Relaxed surfaces of YTa2N4 (Cmcm)

Miller indices refer to the conventional cell with roughly a = 3.1 Å, b = 10.2 Å, c = 10.3 Å. A slab's termination, or an adsorbate's site, needn't be the most stable one. Unless it was free, the lattice is the bulk crystal's, which may come from another functional.

A (001) slab (8 N, 4 Ta and 2 Y atoms), relaxed in r2SCAN with the first 7 atoms held:
14
Lattice="3.1151 0 0 1.5575 5.0818 0 0 0 24.1976" pbc="T T F"
N 1.558 2.415 6.46
Ta 3.115 3.596 7.034
N 1.558 5.002 7.562
Ta 1.558 1.224 8.172
N 3.115 2.725 8.71
N 1.558 0.573 10.136
Y 1.558 3.897 10.136
N 3.115 2.736 11.551
Ta 1.557 1.333 11.973
N 3.115 0.049 12.748
Ta 3.115 3.807 13.495
N 1.557 2.374 13.908
Y 3.115 1.057 15.04
N 3.115 4.61 15.23

A (001) slab (8 N, 4 Ta and 2 Y atoms), relaxed in r2SCAN with the first 7 atoms held:
14
Lattice="3.1151 0 0 1.5575 5.0818 0 0 0 24.1976" pbc="T T F"
N 3.115 4.577 6.47
Y 3.115 1.021 6.637
N 1.558 2.333 7.784
Ta 3.115 3.776 8.213
N 0 0 8.981
Ta 1.558 1.31 9.683
N 3.115 2.725 10.136
Y 1.558 3.897 11.523
N 1.558 0.575 11.555
N 3.115 2.693 12.932
Ta 1.558 1.208 13.502
N 1.558 4.979 14.097
Ta 3.115 3.576 14.612
N 1.558 2.402 15.203

A (001) slab with OH added as an adsorbate (1 H, 24 N, 1 O, 12 Ta and 6 Y atoms), relaxed in r2SCAN with the first 21 atoms held:
44
Lattice="4.6726 5.0818 0 -4.6726 5.0818 0 0 0 24.1976" pbc="T T F"
N -1.558 2.415 6.46
N 1.558 2.415 6.46
N 0 7.497 6.46
Ta -3.115 3.596 7.034
Ta 0 3.596 7.034
Ta 3.115 3.596 7.034
N -1.558 5.002 7.562
N 1.558 5.002 7.562
N 0 10.084 7.562
Ta -3.115 6.306 8.172
Ta 0 6.306 8.172
Ta 3.115 6.306 8.172
N 0 2.725 8.71
N -1.558 7.807 8.71
N 1.558 7.807 8.71
Y -1.558 3.897 10.136
Y 1.558 3.897 10.136
N -3.115 5.654 10.136
N 0 5.654 10.136
N 3.115 5.654 10.136
Y 0 8.979 10.136
N -0.021 2.716 11.535
N -1.538 7.798 11.534
N 1.557 7.758 11.545
Ta -3.116 6.399 12.005
Ta -0.044 6.434 11.979
Ta 3.157 6.435 11.978
N -1.525 5.093 12.686
N 4.638 5.094 12.685
N 1.557 5.129 12.769
Ta -3.117 3.846 13.465
Ta -0.035 3.791 13.555
Ta 3.148 3.791 13.556
N -1.52 2.373 13.925
N 1.557 2.398 13.869
N -0.04 7.455 13.925
Y 1.557 6.156 15.011
N -3.116 4.578 15.183
Y 0.061 1.107 15.287
N -0.012 4.626 15.251
N 3.126 4.627 15.251
Y -1.621 6.188 15.286
O 1.557 1.88 16.805
H 1.558 2.844 16.866
